Relaxed structures from a DFT study of these cases:
- Cu in place of one Si atom 0.4 Å below the Sc-terminated ScSi(010) surface; axes c < a < b
- Cu in place of one Si atom 2.1 Å below the Sc-terminated ScSi(010) surface; axes c < a < b
- Cu in place of one Si atom 5.4 Å below the Sc-terminated ScSi(010) surface; axes c < a < b

They can include metastable forms, forms that only their symmetry keeps from distorting, and reference structures, such as a clean host or a free molecule. Many lattices were held, and may come from another functional. Learned potentials proposed many of the starting structures, and made any amorphous part.

A slab (1 Cu, 24 Sc and 23 Si atoms), relaxed in rev-vdW-DF2 with the first 16 atoms held:
48
Lattice="7.9506 0 0 -3.9753 7.3165 0 0 0 26.1" pbc="T T F"
Sc 1.988 2.744 5.5
Sc 5.963 2.744 5.5
Sc -1.988 6.402 5.5
Sc 1.988 6.402 5.5
Si 0 0.915 6.062
Si 3.975 0.915 6.062
Si 0 4.573 6.062
Si 3.975 4.573 6.062
Si 0 2.744 7.682
Si 3.975 2.744 7.682
Si 0 6.402 7.682
Si 3.975 6.402 7.682
Sc 1.988 0.915 8.244
Sc 5.963 0.915 8.244
Sc -1.988 4.573 8.244
Sc 1.988 4.573 8.244
Sc -0.001 2.746 10.433
Sc 3.974 2.742 10.433
Sc -0.001 6.402 10.43
Sc 3.974 6.402 10.429
Si 1.985 0.915 10.996
Si 5.964 0.915 10.996
Si -1.991 4.573 10.996
Si 1.988 4.573 10.996
Si 1.986 2.744 12.608
Si 5.962 2.744 12.608
Si -1.996 6.402 12.606
Si 1.994 6.402 12.607
Sc -0.001 0.921 13.192
Sc 3.974 0.903 13.178
Sc -0.001 4.585 13.178
Sc 3.974 4.567 13.193
Sc 1.987 2.745 15.36
Sc 5.962 2.745 15.359
Sc -1.987 6.403 15.364
Sc 1.986 6.403 15.364
Si 3.975 0.912 15.937
Si -0.001 4.578 15.937
Si -0.001 0.9 15.982
Si 3.974 4.59 15.983
Cu 3.975 6.404 17.535
Si 3.975 2.717 17.573
Si 0 2.772 17.572
Si -0.001 6.403 17.579
Sc 1.955 0.889 18.025
Sc 5.995 0.889 18.025
Sc -2.021 4.601 18.025
Sc 2.02 4.601 18.025

A slab (1 Cu, 24 Sc and 23 Si atoms), relaxed in rev-vdW-DF2 with the first 16 atoms held:
48
Lattice="7.9506 0 0 -3.9753 7.3165 0 0 0 26.1" pbc="T T F"
Sc 1.988 2.744 5.5
Sc 5.963 2.744 5.5
Sc -1.988 6.402 5.5
Sc 1.988 6.402 5.5
Si 0 0.915 6.062
Si 3.975 0.915 6.062
Si 0 4.573 6.062
Si 3.975 4.573 6.062
Si 0 2.744 7.682
Si 3.975 2.744 7.682
Si 0 6.402 7.682
Si 3.975 6.402 7.682
Sc 1.988 0.915 8.244
Sc 5.963 0.915 8.244
Sc -1.988 4.573 8.244
Sc 1.988 4.573 8.244
Sc -0.002 2.746 10.433
Sc 3.974 2.743 10.43
Sc -0.002 6.398 10.433
Sc 3.974 6.401 10.43
Si 1.986 0.914 10.992
Si 5.961 0.914 10.993
Si -1.994 4.572 10.998
Si 1.991 4.572 10.998
Si 1.992 2.745 12.604
Si 5.955 2.746 12.605
Si -1.996 6.399 12.605
Si 1.992 6.399 12.605
Sc -0.002 0.929 13.18
Sc 3.973 0.898 13.18
Sc -0.002 4.572 13.178
Sc 3.973 4.572 13.243
Sc 2.003 2.748 15.363
Sc 5.941 2.749 15.363
Sc -2.009 6.395 15.363
Sc 2.004 6.395 15.363
Si -0.003 0.918 15.921
Si 3.972 0.908 15.921
Si -0.003 4.573 15.946
Cu 3.971 4.571 16.052
Si -0.003 2.745 17.578
Si 3.972 2.726 17.581
Si -0.003 6.399 17.579
Si 3.973 6.417 17.582
Sc 1.984 0.913 18.013
Sc 5.96 0.913 18.013
Sc -1.998 4.571 17.995
Sc 1.992 4.572 17.995

A slab (1 Cu, 24 Sc and 23 Si atoms), relaxed in rev-vdW-DF2 with the first 16 atoms held:
48
Lattice="7.9506 0 0 -3.9753 7.3165 0 0 0 26.1" pbc="T T F"
Sc 1.988 2.744 5.5
Sc 5.963 2.744 5.5
Sc -1.988 6.402 5.5
Sc 1.988 6.402 5.5
Si 0 0.915 6.062
Si 3.975 0.915 6.062
Si 0 4.573 6.062
Si 3.975 4.573 6.062
Si 0 2.744 7.682
Si 3.975 2.744 7.682
Si 0 6.402 7.682
Si 3.975 6.402 7.682
Sc 1.988 0.915 8.244
Sc 5.963 0.915 8.244
Sc -1.988 4.573 8.244
Sc 1.988 4.573 8.244
Sc -0.003 2.744 10.426
Sc 3.976 2.743 10.425
Sc -0.001 6.402 10.429
Sc 3.974 6.402 10.429
Si 1.986 0.931 11.031
Si 5.961 0.921 10.999
Si -1.989 4.566 10.999
Si 1.986 4.555 11.031
Cu 1.987 2.743 12.554
Si 5.961 2.744 12.595
Si -1.989 6.389 12.597
Si 1.986 6.413 12.597
Sc 0.018 0.919 13.18
Sc 3.953 0.919 13.18
Sc 0.019 4.568 13.18
Sc 3.953 4.568 13.18
Sc 1.985 2.742 15.346
Sc 5.96 2.742 15.366
Sc -1.99 6.391 15.367
Sc 1.985 6.409 15.368
Si -0.002 0.912 15.933
Si 3.972 0.912 15.933
Si -0.003 4.571 15.933
Si 3.972 4.571 15.933
Si -0.004 2.742 17.605
Si 3.974 2.742 17.604
Si -0.003 6.401 17.608
Si 3.972 6.401 17.608
Sc 1.985 0.918 17.995
Sc 5.96 0.915 17.999
Sc -1.991 4.571 17.999
Sc 1.985 4.567 17.995
